Relaxed surfaces of Sr5Nb4O15 (P-3c1)

Miller indices refer to the conventional cell with roughly a = 5.7 Å, c = 23.0 Å. A slab's termination, or an adsorbate's site, needn't be the most stable one. Unless it was free, the lattice is the bulk crystal's, which may come from another functional.

A (0001) slab (8 Nb, 30 O and 10 Sr atoms), relaxed in r2SCAN+rVV10:
48
Lattice="5.6562 0 0 -2.8281 4.8984 0 0 0 36.8341" pbc="T T F"
Sr 0 3.266 8.055
O 4.057 0.444 8.24
O 1.184 1.163 8.24
O 3.243 3.292 8.24
Nb 0 0 9.03
Sr 2.828 1.633 10.13
O -0.282 1.648 10.49
O 1.542 3.83 10.49
O -1.26 4.319 10.49
Nb 0 3.266 11.526
Sr 0 0 12.694
O 1.283 2.229 12.719
O -1.539 2.673 12.719
O 0.256 4.895 12.719
Nb 2.828 1.633 13.922
O 1.539 0.583 14.912
O 4.381 1.041 14.912
O 2.564 3.274 14.912
Sr 0 3.266 15.19
Nb 0 0 16.36
O 0.355 1.634 17.159
O -1.591 3.774 17.159
O 1.235 4.389 17.159
Sr 2.828 1.633 17.724
Sr 0 3.266 19.11
O 1.593 0.509 19.675
O 4.419 1.125 19.675
O 2.473 3.264 19.675
Nb 0 0 20.474
Sr 2.828 1.633 21.644
O 0.264 1.625 21.923
O -1.553 3.857 21.923
O 1.289 4.315 21.923
Nb 0 3.266 22.912
Sr 0 0 24.14
O 2.572 0.004 24.115
O 4.367 2.225 24.115
O 1.545 2.669 24.115
Nb 2.828 1.633 25.308
O 4.088 0.58 26.344
O 1.286 1.068 26.344
O 3.11 3.251 26.344
Sr 0 3.266 26.704
Nb 0 0 27.804
O -0.415 1.607 28.594
O 1.644 3.735 28.594
O -1.229 4.455 28.594
Sr 2.828 1.633 28.779
